Relaxed structures: Fm-3m Al(110) on P-4m2 Ga2AsP(100) [zincblende (110)]

2 cells of Al(110) on 1 of Ga2AsP(100), with [001] along [010]; the film is strained by −1.1% and −1.7% in the plane and +1.6% along its normal. The learned potential PET-MAD placed the film on the substrate, for up to three pairs of terminations. DFT then relaxed up to 6 Å on each side of the interface, with the rest of the substrate held and the rest of the film rigid, and the same atoms of each slab alone.

The interface (18 Al, 6 As, 12 Ga and 6 P atoms), relaxed in r2SCAN+rVV10:
42
Lattice="3.9122 0 0 0 5.5611 0 0 0 50.4" pbc="T T F"
As 0 0.17 7.544
Ga 1.956 4.547 8.28
Ga 0.007 1.435 9.666
P 1.962 2.784 9.813
As 0.004 0.038 11.706
Ga 1.96 4.15 11.763
Ga 0 1.439 13.691
P 1.956 2.781 13.691
As 0 0 15.647
Ga 1.956 4.122 15.647
Ga 0 1.439 17.603
P 1.956 2.781 17.603
As 0 0 19.559
Ga 1.956 4.122 19.559
Ga 0 1.439 21.515
P 1.956 2.781 21.515
As 0 0 23.472
Ga 1.956 4.122 23.472
Ga 3.906 1.438 25.436
P 1.95 2.775 25.413
Ga 1.941 4.133 27.345
As 3.893 5.553 27.398
P 1.943 2.782 29.273
Ga 3.9 1.386 29.396
Al 1.266 3.413 31.482
Al 1.107 0.538 31.589
Al 3.125 1.973 32.896
Al 3.14 4.712 32.922
Al 1.164 0.569 34.364
Al 1.165 3.35 34.381
Al 3.123 1.951 35.765
Al 3.127 4.752 35.786
Al 1.18 0.579 37.233
Al 1.18 3.36 37.233
Al 3.135 1.966 38.688
Al 3.135 4.747 38.688
Al 1.181 0.573 40.084
Al 1.181 3.353 40.084
Al 3.137 1.958 41.559
Al 3.137 4.739 41.559
Al 1.182 0.566 42.917
Al 1.182 3.346 42.917

The slab of P-4m2 Ga2AsP(100) [zincblende (110)] alone (6 As, 12 Ga and 6 P atoms), relaxed in r2SCAN+rVV10:
24
Lattice="3.9122 0 0 0 5.5611 0 0 0 35.84" pbc="T T F"
As 0 0.17 6.942
Ga 1.956 4.547 7.678
Ga 0.007 1.435 9.064
P 1.962 2.784 9.211
As 0.004 0.038 11.104
Ga 1.96 4.15 11.162
Ga 0 1.439 13.089
P 1.956 2.781 13.089
As 0 0 15.045
Ga 1.956 4.122 15.045
Ga 0 1.439 17.002
P 1.956 2.781 17.002
As 0 0 18.958
Ga 1.956 4.122 18.958
Ga 0 1.439 20.914
P 1.956 2.781 20.914
As 0 0 22.87
Ga 1.956 4.122 22.87
Ga 3.91 1.443 24.822
P 1.954 2.791 24.833
Ga 1.954 4.103 26.834
As 3.91 5.544 26.793
Ga 3.909 1.807 28.355
P 1.953 2.944 28.903

The strained slab of Fm-3m Al(110) alone (18 Al atoms), relaxed in r2SCAN+rVV10:
18
Lattice="3.9122 0 0 0 5.5611 0 0 0 25.6" pbc="T T F"
Al 1.156 0.584 7.156
Al 1.156 3.365 7.156
Al 3.112 1.974 8.463
Al 3.112 4.755 8.463
Al 1.156 0.584 9.925
Al 1.156 3.365 9.925
Al 3.112 1.974 11.333
Al 3.112 4.755 11.333
Al 1.155 0.584 12.794
Al 1.155 3.365 12.794
Al 3.11 1.971 14.248
Al 3.11 4.752 14.248
Al 1.157 0.578 15.645
Al 1.157 3.358 15.645
Al 3.113 1.963 17.12
Al 3.113 4.743 17.12
Al 1.157 0.57 18.477
Al 1.157 3.351 18.477

The interface (18 Al, 6 As, 12 Ga and 6 P atoms), relaxed in r2SCAN+rVV10:
42
Lattice="3.9122 0 0 0 5.5611 0 0 0 50.4" pbc="T T F"
P 1.956 2.947 7.585
Ga 3.911 1.808 8.126
Ga 1.962 4.116 9.652
As 0.005 5.553 9.696
Ga 0.002 1.444 11.667
P 1.958 2.796 11.653
As 0 0 13.614
Ga 1.956 4.122 13.614
Ga 0 1.439 15.57
P 1.956 2.781 15.57
As 0 0 17.526
Ga 1.956 4.122 17.526
Ga 0 1.439 19.482
P 1.956 2.781 19.482
As 0 0 21.438
Ga 1.956 4.122 21.438
Ga 0 1.439 23.395
P 1.956 2.781 23.395
Ga 1.954 4.146 25.321
As 3.911 0.016 25.373
P 1.954 2.78 27.244
Ga 3.91 1.449 27.355
Ga 1.951 4.049 29.211
As 3.907 0.128 29.415
Al 1.945 0.395 31.344
Al 1.946 3.104 31.563
Al 3.901 1.743 32.893
Al 3.901 4.568 32.906
Al 1.945 0.365 34.344
Al 1.945 3.146 34.331
Al 3.901 4.52 35.742
Al 3.901 1.75 35.755
Al 1.945 0.335 37.198
Al 1.945 3.115 37.198
Al 3.899 1.722 38.652
Al 3.899 4.502 38.652
Al 1.946 0.328 40.049
Al 1.946 3.109 40.049
Al 3.902 1.713 41.524
Al 3.902 4.494 41.524
Al 1.947 0.321 42.881
Al 1.947 3.102 42.881

The slab of P-4m2 Ga2AsP(100) [zincblende (110)] alone (6 As, 12 Ga and 6 P atoms), relaxed in r2SCAN+rVV10:
24
Lattice="3.9122 0 0 0 5.5611 0 0 0 35.84" pbc="T T F"
P 1.956 2.947 6.943
Ga 3.911 1.808 7.485
Ga 1.962 4.116 9.011
As 0.005 5.553 9.055
Ga 0.002 1.444 11.025
P 1.958 2.796 11.012
As 0 0 12.973
Ga 1.956 4.122 12.973
Ga 0 1.439 14.929
P 1.956 2.781 14.929
As 0 0 16.885
Ga 1.956 4.122 16.885
Ga 0 1.439 18.841
P 1.956 2.781 18.841
As 0 0 20.797
Ga 1.956 4.122 20.797
Ga 0 1.439 22.753
P 1.956 2.781 22.753
As 3.911 0.034 24.741
Ga 1.955 4.146 24.681
P 1.949 2.781 26.632
Ga 3.905 1.433 26.777
Ga 1.945 4.544 28.16
As 3.901 0.168 28.897
